Relaxed surfaces of Al2Be3Si6O18 (P6/mcc)

Miller indices refer to the conventional cell with roughly a = 9.2 Å, c = 9.2 Å. A slab's termination, or an adsorbate's site, needn't be the most stable one. Unless it was free, the lattice is the bulk crystal's, which may come from another functional.

A (20-21) slab (12 Al, 18 Be, 108 O and 36 Si atoms), relaxed in r2SCAN with the first 68 atoms held:
174
Lattice="9.2154 0 0 4.6077 20.0802 0 0 0 24.7665" pbc="T T F"
O 7.13 1.289 10.386
O 0.678 2.745 10.395
O 3.647 9.863 10.402
O 10.176 9.869 10.387
O 6.247 12.789 10.388
O 3.857 6.267 10.483
Al 4.608 13.737 10.622
O 10.854 7.634 10.7
O 5.286 17.677 10.692
Si 2.286 6.146 10.763
O 7.444 16.157 10.83
O 6.379 6.033 11.024
Si 11.537 16.044 11.091
O 8.537 4.514 11.161
Al 9.215 8.453 11.232
O 12.184 14.557 11.154
O 9.966 15.923 11.37
O 2.086 0.821 11.468
O 7.576 9.402 11.465
O 3.647 12.322 11.467
O 10.176 12.328 11.452
O 13.145 19.445 11.458
Si 3.886 10.74 11.746
Si 7.651 0.688 11.775
Be 9.215 3.169 11.842
Be 6.912 13.209 11.842
Be 11.519 13.209 11.842
Si 7.651 5.649 11.91
Si 8.494 15.677 11.938
O 2.086 5.516 12.217
O 8.537 6.972 12.226
O 5.568 14.09 12.232
O 8.255 14.096 12.218
O 12.184 17.016 12.219
O 5.358 10.494 12.314
O 8.537 1.824 12.523
O 7.576 11.861 12.53
Al 4.608 17.964 12.453
Si 6.929 10.373 12.594
O 6.379 0.304 12.661
Si 2.286 0.191 12.921
O 2.836 10.26 12.855
O 9.894 8.741 12.992
O 6.247 18.784 12.985
Al 9.215 12.68 13.063
O 3.857 0.07 13.201
O 9.894 3.592 13.289
O 7.13 5.048 13.298
O 10.854 13.629 13.296
O 5.568 16.549 13.297
O 8.255 16.555 13.283
Si 1.564 4.915 13.605
Si 5.329 14.967 13.577
Be 9.215 7.396 13.673
Si 10.78 9.876 13.741
Be 6.912 17.436 13.673
Be 11.519 17.436 13.673
Si 9.937 19.904 13.769
O 1.639 1.163 14.05
O 7.13 9.743 14.048
O 10.176 18.323 14.049
O 9.894 11.2 14.057
O 3.857 14.721 14.145
O 12.863 18.317 14.063
Al 9.215 2.111 14.283
O 9.894 6.051 14.354
Si 11.501 14.6 14.425
O 10.854 16.088 14.361
O 5.331 19.08 6.737
O 3.548 3.263 7.038
O 7.474 7.35 7.013
O 2.856 5.75 7.146
O 4.874 8.509 7.064
Be 2.287 4.263 7.256
Al 5.826 7.204 7.309
O 3.913 16.681 7.268
O 10.665 18.033 7.54
O 9.983 7.391 7.592
Si 5.081 17.744 7.591
Al 9.066 0.074 7.816
O 7.807 1.182 7.767
O 1.018 3.68 7.819
O 3.794 10.776 7.82
O 6.515 12.891 7.917
Si 2.175 6.812 8.094
Si 3.94 2.322 8.182
Si 8.523 7.221 8.212
Si 11.864 17.377 8.201
O 6.346 17.187 8.429
O 5.404 1.894 8.493
O 5.687 5.823 8.526
Be 5.528 13.884 8.45
Al 4.536 9.326 8.587
Si 3.213 11.95 8.612
Be 7.01 4.935 8.711
O 8.342 5.672 8.741
O 2.931 8.137 8.707
O 13.141 18.585 8.7
Si 6.99 1.936 8.909
O 7.419 3.492 8.926
O 4.055 13.271 8.856
O 10.921 12.028 9.004
O 6.259 10.367 9.12
Si 6.867 11.894 9.137
O 2.934 1.767 9.241
Al 9.378 4.2 9.245
O 0.789 0.271 9.327
O 1.664 5.569 9.397
O 8.259 8.186 9.5
O 8.443 11.711 9.459
O 5.41 15.097 9.555
O 11.801 16.561 9.591
O 5.6 8.136 9.662
Si 6.161 16.508 9.931
Si 5.323 6.592 9.999
Be 6.956 9.112 9.955
Si 1.597 1.452 10.11
Be 2.311 8.927 10.057
Si 9.864 11.445 10.137
Be 4.647 19.021 10.131
O 2.922 4.481 14.319
O 8.743 13.384 14.732
Si 6.91 4.597 14.849
O 6.341 14.466 14.779
Al 9.217 17.02 14.807
O 8.31 0.708 14.881
O 5.398 4.101 14.989
O 7.566 18.101 14.99
O 8.527 7.876 15.062
O 2.163 9.155 15.078
O 8.048 3.412 15.174
O 5.409 0.258 15.371
Si 13.117 19.298 15.367
Si 7.549 9.123 15.478
Be 2.191 1.542 15.579
Si 3.869 3.977 15.552
Si 7.727 14.381 15.604
O 3.551 2.382 15.679
O 10.983 13.988 15.854
O 8.312 15.863 15.886
O 0.868 2.365 15.975
O 7.302 5.673 15.954
O 6.065 8.563 15.973
O 5.303 18.913 16.037
Al 9.128 6.551 16.237
Si 9.667 13.052 16.224
Si 6.879 18.822 16.33
O 2.786 0.301 16.475
O 8.107 10.145 16.519
O 9.734 17.669 16.494
O 12.006 18.905 16.49
Si 9.062 3.447 16.591
O 1.717 6.991 16.555
Si 2.137 8.57 16.605
Si 10.436 19.139 16.637
O 9.865 4.838 16.733
Al 4.438 1.229 16.817
O 3.446 4.874 16.792
Be 2.098 5.518 16.844
Si 5.131 7.918 17.048
O 10.121 11.789 16.976
O 8.26 13.659 16.968
Be 8.397 17.019 17.035
O 3.707 8.533 17.134
Be 9.481 10.417 17.132
Be 7.084 6.376 17.432
O 5.35 2.521 17.528
O 7.272 17.848 17.535
O 10.446 9.353 17.593
O 8.354 7.004 17.713
O 8.125 3.074 17.815
O 9.787 19.981 17.789
Be 6.702 2.733 17.855
O 5.633 6.719 17.879
